Relaxed structures: Hf6N5

One point defect at a time was put into Hf6N5: N vacancy (site 2 of 3); Hf interstitial; H interstitial. The perfect cell has 33 atoms. Its lattice was held, and the atoms relaxed.

Hf6N5 (C2/m), relaxed in PBEsol:
{"group": "C2/m", "cell": {"a": 5.521, "b": 9.527, "c": 5.511, "beta": 109.59}, "sites": [["Hf", "4i", 0.2433, 0, 0.7563], ["Hf", "8j", 0.2466, 0.1712, 0.248], ["N", "2a", 0, 0, 0], ["N", "4g", 0, 0.3326, 0], ["N", "4h", 0, 0.1647, 0.5]]}

A neutral N vacancy (site 2 of 3) in Hf6N5 (C2/m), 33-atom cell, relaxed in r2SCAN:
32
Lattice="0.9101 -4.7901 5.218 0.9101 4.7901 5.218 -7.4148 0 5.2158" pbc="T T T"
Hf -1.797 0.008 1.283
Hf 0.013 -3.147 3.926
Hf -0.068 0.008 3.934
Hf -2.795 1.588 3.92
Hf 0.039 3.144 3.924
N -1.832 0.013 5.231
N 0.885 1.585 5.224
N -1.87 3.173 5.2
Hf -3.732 -3.146 6.532
Hf -0.994 -1.646 6.511
Hf -3.672 0.012 6.49
Hf -6.484 1.588 6.513
Hf -0.968 1.643 6.51
Hf -3.742 3.154 6.554
N -0.022 -3.176 7.827
N -2.779 1.571 7.818
N -0.022 3.183 7.827
N -2.768 -1.578 7.853
Hf -4.628 -1.636 9.097
Hf -4.638 1.644 9.119
Hf -1.846 3.168 9.134
Hf -4.697 -4.779 9.161
Hf -1.95 0.017 9.186
N -3.73 -3.138 10.435
N -3.73 -0.018 10.435
N 1.787 0.013 10.422
N -0.929 1.585 10.429
N -6.5 -1.617 10.451
Hf -5.509 0.017 11.683
Hf -5.614 3.168 11.735
N -4.692 -1.578 13.016
N -4.681 1.571 13.051

A neutral N vacancy (site 2 of 3) in Hf6N5 (C2/m), 33-atom cell, relaxed in PBEsol:
32
Lattice="0.9085 -4.7635 5.1924 0.9085 4.7635 5.1924 -7.3726 0 5.1852" pbc="T T T"
Hf 0.018 -3.129 3.911
Hf -0.069 0.008 3.93
Hf -2.766 1.598 3.9
Hf 0.038 3.125 3.905
N -1.838 0.005 5.195
N 0.893 1.583 5.198
Hf -0.874 -4.756 6.452
Hf -3.706 -3.136 6.498
Hf -0.982 -1.638 6.478
Hf -3.633 0.024 6.46
Hf -0.962 1.635 6.472
Hf -3.724 3.133 6.505
N -0.017 -3.169 7.787
N -2.761 -1.574 7.797
N -2.765 1.571 7.78
N -0.017 3.171 7.787
Hf -4.683 -4.739 9.108
Hf -4.592 -1.63 9.062
Hf -1.936 0.012 9.139
Hf -4.61 1.627 9.07
Hf -1.814 3.137 9.077
N -3.704 -3.148 10.38
N -6.46 -1.602 10.394
N -0.948 -1.602 10.366
N -3.704 -0.007 10.38
N 1.803 0.005 10.38
N -0.928 1.583 10.376
Hf -5.472 0.012 11.621
Hf -5.55 -3.166 11.667
Hf -5.594 3.137 11.683
N -4.646 -1.574 12.963
N -4.642 1.571 12.98

A neutral Hf interstitial in Hf6N5 (C2/m), 33-atom cell, relaxed in r2SCAN:
34
Lattice="0.9101 -4.7901 5.218 0.9101 4.7901 5.218 -7.4148 0 5.2158" pbc="T T T"
Hf -1.798 0.004 1.293
N -0.864 1.56 2.566
Hf -0.001 3.161 3.883
Hf -2.777 -1.616 3.97
Hf -0.405 -0.236 4.02
N -1.834 -3.201 5.241
N 0.761 -1.55 5.177
N -1.851 3.166 5.245
N -4.598 -1.456 5.318
N -1.982 0.021 5.368
Hf -6.477 -1.563 6.516
Hf -0.965 1.63 6.492
Hf -3.745 3.14 6.543
Hf -3.681 -3.157 6.579
Hf -0.985 -1.66 6.566
Hf -3.743 0.029 6.602
N -2.648 1.578 7.842
N -0.082 3.121 7.756
N -2.773 -1.554 7.868
Hf -5.96 0.726 8.153
Hf 0.87 1.571 9.044
Hf -1.872 -3.157 9.148
Hf -4.651 -1.554 9.067
Hf -1.824 -0.032 9.195
Hf -4.202 1.704 9.333
N -3.695 -3.158 10.325
N -6.505 1.589 10.368
N -3.588 -0.032 10.509
Hf -5.629 -3.089 11.285
Hf -5.539 0.033 11.599
N -4.695 -1.651 12.986
N -4.68 1.567 12.991
Hf -3.741 -0.011 14.283
N -5.615 -0.034 15.521

A neutral Hf interstitial in Hf6N5 (C2/m), 33-atom cell, relaxed in PBEsol:
34
Lattice="0.9085 -4.7635 5.1924 0.9085 4.7635 5.1924 -7.3726 0 5.1852" pbc="T T T"
Hf -1.772 -0.002 1.26
N -0.854 1.54 2.547
Hf -2.755 -1.612 3.946
Hf 0.011 3.123 3.87
Hf -0.403 -0.203 4.022
N 0.769 -1.535 5.124
N -1.828 -3.178 5.212
N -1.835 3.157 5.211
N -4.56 -1.45 5.296
N -1.98 0.013 5.333
Hf -3.663 -3.132 6.54
Hf -0.973 -1.649 6.528
Hf -0.957 1.624 6.456
Hf -3.719 3.113 6.496
Hf -3.7 0.031 6.557
N -5.55 3.099 7.736
N -0.081 3.12 7.731
N -2.752 -1.551 7.825
N -2.642 1.583 7.805
Hf -5.916 0.701 8.089
Hf -4.606 -1.564 9.025
Hf 0.872 1.575 9.002
Hf -1.844 -3.126 9.105
Hf -1.826 -0.026 9.151
Hf -4.202 1.722 9.289
N -3.674 -3.146 10.276
N 1.794 -0.027 10.257
N -6.446 1.555 10.291
N -3.577 -0.022 10.452
Hf -5.615 -3.045 11.243
Hf -5.496 0.022 11.553
Hf -5.547 3.178 11.664
N -4.643 1.558 12.934
Hf -3.736 -0.012 14.234

A neutral H interstitial in Hf6N5 (C2/m), 33-atom cell, relaxed in r2SCAN:
{"group": "C2/m", "cell": {"a": 10.594, "b": 9.58, "c": 9.066, "beta": 115.23}, "sites": [["H", "2a", 0, 0, 0], ["Hf", "4i", 0.0012, 0, 0.251], ["Hf", "4i", 0.168, 0.5, 0.0785], ["Hf", "4i", 0.168, 0.5, 0.5887], ["Hf", "8j", 0.0018, 0.328, 0.7517], ["Hf", "8j", 0.165, 0.1697, 0.5821], ["Hf", "8j", 0.1654, 0.1675, 0.0825], ["N", "2c", 0, 0, 0.5], ["N", "4g", 0, 0.3381, 0], ["N", "4h", 0, 0.3326, 0.5], ["N", "4i", 0.1634, 0.5, 0.832], ["N", "8j", 0.1676, 0.1658, 0.3348], ["N", "8j", 0.1682, 0.1687, 0.8322]]}

A neutral H interstitial in Hf6N5 (C2/m), 33-atom cell, relaxed in PBEsol:
{"group": "C2/m", "cell": {"a": 10.543, "b": 9.527, "c": 9.013, "beta": 115.19}, "sites": [["H", "2a", 0, 0, 0], ["Hf", "4i", 0.0006, 0, 0.254], ["Hf", "4i", 0.167, 0.5, 0.0768], ["Hf", "4i", 0.1673, 0.5, 0.5899], ["Hf", "8j", 0.0022, 0.3281, 0.7518], ["Hf", "8j", 0.1645, 0.171, 0.5815], ["Hf", "8j", 0.1673, 0.1699, 0.084], ["N", "2c", 0, 0, 0.5], ["N", "4g", 0, 0.3366, 0], ["N", "4h", 0, 0.333, 0.5], ["N", "4i", 0.1649, 0.5, 0.8326], ["N", "8j", 0.1671, 0.1654, 0.3341], ["N", "8j", 0.1675, 0.1677, 0.8326]]}
